Relaxed structures from a DFT study of BCl3 adsorbed on Ge(100)-(2×1), with one H on each dimer atom

They can include metastable forms and reference structures, such as a clean host or a free molecule. Learned potentials proposed many of the starting structures, and made any amorphous part.

A slab (BCl3Ge56H24), relaxed in r2SCAN+rVV10 with the first 32 atoms held:
84
Lattice="11.3135 0 0 0 11.3135 0 0 0 32" pbc="T T F"
H 3.677 0.849 5.007
H 9.331 0.846 5
H 4.808 1.98 5.007
H 10.467 1.982 5
H 0.846 3.674 5
H 6.505 3.677 5.007
H 1.982 4.811 5
H 7.637 4.808 5.007
H 3.674 6.503 5
H 9.334 6.505 5.007
H 4.811 7.639 5
H 10.465 7.637 5.007
H 0.849 9.334 5.007
H 6.503 9.331 5
H 1.98 10.465 5.007
H 7.639 10.467 5
Ge 2.828 0 5.937
Ge 8.485 0 5.937
Ge 0 2.828 5.937
Ge 5.657 2.828 5.937
Ge 2.828 5.657 5.937
Ge 8.485 5.657 5.937
Ge 0 8.485 5.937
Ge 5.657 8.485 5.937
Ge 1.414 1.414 7.352
Ge 7.071 1.414 7.352
Ge 4.243 4.243 7.352
Ge 9.899 4.243 7.352
Ge 1.414 7.071 7.352
Ge 7.071 7.071 7.352
Ge 4.243 9.899 7.352
Ge 9.899 9.899 7.352
Ge 11.291 0.022 8.759
Ge 2.807 2.849 8.754
Ge 8.507 2.807 8.76
Ge 0.022 5.632 8.759
Ge 5.633 5.681 8.759
Ge 2.849 8.465 8.759
Ge 8.464 8.506 8.754
Ge 5.681 11.291 8.759
Ge 4.237 1.41 10.08
Ge 7.069 4.244 10.084
Ge 9.903 7.076 10.081
Ge 1.413 9.9 10.087
Ge 9.899 1.415 10.257
Ge 1.415 4.235 10.25
Ge 4.241 7.072 10.256
Ge 7.078 9.898 10.25
Ge 5.648 2.83 11.441
Ge 8.484 5.664 11.442
Ge 11.309 8.49 11.45
Ge 2.823 0.004 11.45
Ge 0.013 2.814 11.717
Ge 2.819 5.655 11.708
Ge 5.659 8.494 11.708
Ge 8.499 11.3 11.717
Ge 1.492 1.319 13.026
Ge 6.963 1.452 12.989
Ge 4.304 4.154 13
Ge 9.861 4.349 12.991
Ge 7.16 7.009 13
Ge 1.329 7.15 12.995
Ge 9.994 9.82 13.026
Ge 4.163 9.984 12.995
Ge 7.91 3.402 14.095
Ge 2.314 8.999 14.249
Ge 5.104 0.528 14.282
Ge 3.348 2.299 14.278
Ge 6.148 5.165 14.25
Ge 10.786 6.208 14.283
Ge 9.015 7.964 14.278
Ge 0.555 10.758 14.287
H 8.328 2.977 15.624
H 5.49 0.146 15.716
H 2.979 2.687 15.717
H 5.838 5.474 15.721
H 11.169 5.823 15.716
H 8.627 8.334 15.717
H 2.704 8.609 15.683
H 0.225 11.089 15.742
Cl 8.647 0.496 16.129
Cl 10.802 2.659 16.157
B 9.101 2.194 16.546
Cl 8.43 2.839 18.071

A slab (BCl3Ge56H24), relaxed in r2SCAN+rVV10 with the first 32 atoms held:
84
Lattice="11.3135 0 0 0 11.3135 0 0 0 32" pbc="T T F"
H 3.677 0.849 5.007
H 9.331 0.846 5
H 4.808 1.98 5.007
H 10.467 1.982 5
H 0.846 3.674 5
H 6.505 3.677 5.007
H 1.982 4.811 5
H 7.637 4.808 5.007
H 3.674 6.503 5
H 9.334 6.505 5.007
H 4.811 7.639 5
H 10.465 7.637 5.007
H 0.849 9.334 5.007
H 6.503 9.331 5
H 1.98 10.465 5.007
H 7.639 10.467 5
Ge 2.828 0 5.937
Ge 8.485 0 5.937
Ge 0 2.828 5.937
Ge 5.657 2.828 5.937
Ge 2.828 5.657 5.937
Ge 8.485 5.657 5.937
Ge 0 8.485 5.937
Ge 5.657 8.485 5.937
Ge 1.414 1.414 7.352
Ge 7.071 1.414 7.352
Ge 4.243 4.243 7.352
Ge 9.899 4.243 7.352
Ge 1.414 7.071 7.352
Ge 7.071 7.071 7.352
Ge 4.243 9.899 7.352
Ge 9.899 9.899 7.352
Ge 11.292 0.023 8.756
Ge 8.509 2.807 8.757
Ge 2.806 2.851 8.76
Ge 0.022 5.634 8.76
Ge 5.634 5.678 8.757
Ge 2.85 8.461 8.757
Ge 8.464 8.506 8.759
Ge 5.678 11.292 8.758
Ge 4.242 1.415 10.086
Ge 7.07 4.242 10.081
Ge 9.9 7.07 10.087
Ge 1.415 9.9 10.081
Ge 9.907 1.422 10.251
Ge 1.414 4.242 10.259
Ge 4.235 7.063 10.251
Ge 7.071 9.899 10.252
Ge 2.825 -0.001 11.445
Ge 5.657 2.831 11.445
Ge 8.483 5.653 11.445
Ge 0.003 8.487 11.445
Ge 8.492 0.008 11.699
Ge 0.005 2.831 11.726
Ge 2.826 5.651 11.725
Ge 5.648 8.478 11.699
Ge 1.505 1.331 13.016
Ge 7 1.498 12.989
Ge 4.325 4.151 13.015
Ge 9.812 4.325 13.014
Ge 7.138 6.987 12.989
Ge 1.331 7.157 13.013
Ge 9.983 9.832 12.989
Ge 4.159 9.97 12.99
Ge 5.153 0.504 14.236
Ge 10.742 6.228 14.238
Ge 8.985 7.985 14.234
Ge 3.396 2.261 14.26
Ge 7.949 3.358 14.268
Ge 6.187 5.127 14.265
Ge 2.299 9.02 14.268
Ge 0.53 10.782 14.265
H 5.529 0.128 15.679
H 3.08 2.579 15.724
H 8.319 2.975 15.711
H 5.815 5.511 15.708
H 11.052 5.918 15.712
H 8.62 8.351 15.683
H 2.682 8.648 15.711
H 0.145 11.153 15.709
Cl 0.339 3.138 16.602
Cl 2.48 5.285 16.661
B 1.001 4.601 17.288
Cl 0.226 5.334 18.663

A slab (BCl3Ge56H24), relaxed in r2SCAN+rVV10 with the first 32 atoms held:
84
Lattice="11.3135 0 0 0 11.3135 0 0 0 32" pbc="T T F"
H 3.677 0.849 5.007
H 9.331 0.846 5
H 4.808 1.98 5.007
H 10.467 1.982 5
H 0.846 3.674 5
H 6.505 3.677 5.007
H 1.982 4.811 5
H 7.637 4.808 5.007
H 3.674 6.503 5
H 9.334 6.505 5.007
H 4.811 7.639 5
H 10.465 7.637 5.007
H 0.849 9.334 5.007
H 6.503 9.331 5
H 1.98 10.465 5.007
H 7.639 10.467 5
Ge 2.828 0 5.937
Ge 8.485 0 5.937
Ge 0 2.828 5.937
Ge 5.657 2.828 5.937
Ge 2.828 5.657 5.937
Ge 8.485 5.657 5.937
Ge 0 8.485 5.937
Ge 5.657 8.485 5.937
Ge 1.414 1.414 7.352
Ge 7.071 1.414 7.352
Ge 4.243 4.243 7.352
Ge 9.899 4.243 7.352
Ge 1.414 7.071 7.352
Ge 7.071 7.071 7.352
Ge 4.243 9.899 7.352
Ge 9.899 9.899 7.352
Ge 11.29 0.021 8.758
Ge 8.507 2.806 8.76
Ge 2.808 2.851 8.753
Ge 0.023 5.634 8.759
Ge 5.633 5.679 8.76
Ge 2.849 8.463 8.76
Ge 8.464 8.507 8.755
Ge 5.681 11.291 8.758
Ge 4.238 1.411 10.079
Ge 7.068 4.24 10.086
Ge 9.904 7.077 10.082
Ge 1.409 9.898 10.085
Ge 1.42 4.242 10.249
Ge 9.897 1.411 10.256
Ge 4.242 7.07 10.257
Ge 7.076 9.898 10.252
Ge 2.824 0.001 11.441
Ge 5.647 2.827 11.447
Ge 8.48 5.667 11.441
Ge 11.309 8.49 11.456
Ge 0.018 2.815 11.705
Ge 2.824 5.655 11.717
Ge 5.657 8.491 11.709
Ge 8.495 11.3 11.72
Ge 1.503 1.325 13.012
Ge 6.96 1.449 12.997
Ge 4.311 4.152 13.01
Ge 9.866 4.348 12.977
Ge 7.157 7.005 13.005
Ge 1.332 7.156 13.005
Ge 9.991 9.82 13.03
Ge 4.16 9.986 12.989
Ge 7.92 3.397 14.097
Ge 5.104 0.515 14.287
Ge 3.356 2.292 14.282
Ge 6.16 5.158 14.26
Ge 10.786 6.202 14.28
Ge 9.014 7.96 14.282
Ge 2.31 9.015 14.256
Ge 0.549 10.779 14.283
H 8.363 2.979 15.61
H 5.473 0.094 15.71
H 2.974 2.675 15.719
H 5.852 5.476 15.728
H 11.163 5.792 15.71
H 8.629 8.326 15.723
H 2.701 8.631 15.692
H 0.209 11.151 15.73
Cl 8.55 0.477 16.138
B 8.247 2.141 16.776
Cl 6.568 2.475 17.322
Cl 9.577 2.859 17.733
